Relaxed crystal structures

Sm6Co2Ga (Immm), relaxed in r2SCAN:
{"group": "Immm", "cell": {"a": 9.39, "b": 9.898, "c": 10.009}, "sites": [["Sm", "8l", 0, 0.3058, 0.2382], ["Sm", "8m", 0.1866, 0, 0.1718], ["Sm", "8n", 0.2799, 0.322, 0], ["Co", "4g", 0, 0.168, 0], ["Co", "4i", 0, 0, 0.3895], ["Ga", "2b", 0, 0.5, 0.5], ["Ga", "2d", 0.5, 0, 0.5]]}

MnCoGa6 (Cmmm), relaxed in r2SCAN:
{"group": "Cmmm", "cell": {"a": 8.794, "b": 8.844, "c": 6.542}, "sites": [["Mn", "4g", 0.3423, 0, 0], ["Co", "4j", 0, 0.155, 0.5], ["Ga", "4e", 0.25, 0.25, 0], ["Ga", "4f", 0.25, 0.25, 0.5], ["Ga", "8o", 0.153, 0, 0.2636], ["Ga", "8n", 0, 0.341, 0.2375]]}

MnCoGa8 (Pm-3m), relaxed in r2SCAN:
{"group": "Pm-3m", "cell": {"a": 5.543}, "sites": [["Mn", "1a", 0, 0, 0], ["Co", "1b", 0.5, 0.5, 0.5], ["Ga", "8g", 0.2514, 0.2514, 0.2514]]}

Cr4Co4Ga3 (I4/mmm), relaxed in r2SCAN:
{"group": "I4/mmm", "cell": {"a": 2.911, "c": 31.121}, "sites": [["Cr", "4e", 0, 0, 0.1799], ["Cr", "4e", 0, 0, 0.2739], ["Co", "4e", 0, 0, 0.4554], ["Co", "4e", 0, 0, 0.3661], ["Ga", "2a", 0, 0, 0], ["Ga", "4e", 0, 0, 0.0902]]}

CrCo6Ga (Fm-3m), relaxed in r2SCAN:
{"group": "Fm-3m", "cell": {"a": 7.124}, "sites": [["Cr", "4a", 0, 0, 0], ["Ga", "4b", 0.5, 0.5, 0.5], ["Co", "24d", 0, 0.25, 0.25]]}

Cr5Co7Ga4 (P-43m), relaxed in r2SCAN:
{"group": "P-43m", "cell": {"a": 5.714}, "sites": [["Cr", "1a", 0, 0, 0], ["Cr", "4e", 0.249, 0.249, 0.249], ["Co", "1b", 0.5, 0.5, 0.5], ["Co", "3c", 0, 0.5, 0.5], ["Co", "3d", 0.5, 0, 0], ["Ga", "4e", 0.7428, 0.7428, 0.7428]]}

Cr5Co11Ga8 (P-42m), relaxed in r2SCAN:
{"group": "P-42m", "cell": {"a": 5.68, "c": 8.77}, "sites": [["Cr", "1a", 0, 0, 0], ["Cr", "4n", 0.2485, 0.2485, 0.1652], ["Co", "1d", 0.5, 0.5, 0], ["Co", "2e", 0.5, 0, 0], ["Co", "2g", 0, 0, 0.3313], ["Co", "2h", 0.5, 0.5, 0.3368], ["Co", "4m", 0, 0.5, 0.3358], ["Ga", "4n", 0.2602, 0.2602, 0.8319], ["Ga", "4n", 0.2522, 0.2522, 0.4959]]}

Cr3Co7Ga6 (P-4m2), relaxed in r2SCAN:
{"group": "P-4m2", "cell": {"a": 4.046, "c": 11.582}, "sites": [["Cr", "1a", 0, 0, 0], ["Cr", "2g", 0, 0.5, 0.1259], ["Co", "1b", 0.5, 0.5, 0], ["Co", "2e", 0, 0, 0.2556], ["Co", "2f", 0.5, 0.5, 0.2552], ["Co", "1c", 0.5, 0.5, 0.5], ["Co", "1d", 0, 0, 0.5], ["Ga", "2g", 0, 0.5, 0.867], ["Ga", "2g", 0, 0.5, 0.3724], ["Ga", "2g", 0, 0.5, 0.6228]]}

Cr3Co7Ga6 (P4/mmm), relaxed in r2SCAN:
{"group": "P4/mmm", "cell": {"a": 2.895, "c": 22.502}, "sites": [["Cr", "1a", 0, 0, 0], ["Cr", "2h", 0.5, 0.5, 0.0641], ["Co", "2g", 0, 0, 0.1276], ["Co", "2g", 0, 0, 0.2522], ["Co", "2g", 0, 0, 0.376], ["Co", "1b", 0, 0, 0.5], ["Ga", "2h", 0.5, 0.5, 0.1886], ["Ga", "2h", 0.5, 0.5, 0.3138], ["Ga", "2h", 0.5, 0.5, 0.4379]]}

Cr3Co7Ga6 (R-3m), relaxed in r2SCAN:
{"group": "R-3m", "cell": {"a": 4.027, "c": 40.107}, "sites": [["Cr", "3a", 0, 0, 0], ["Cr", "6c", 0, 0, 0.3114], ["Co", "6c", 0, 0, 0.1264], ["Co", "6c", 0, 0, 0.2484], ["Co", "6c", 0, 0, 0.3747], ["Co", "3b", 0, 0, 0.5], ["Ga", "6c", 0, 0, 0.0632], ["Ga", "6c", 0, 0, 0.1874], ["Ga", "6c", 0, 0, 0.4376]]}
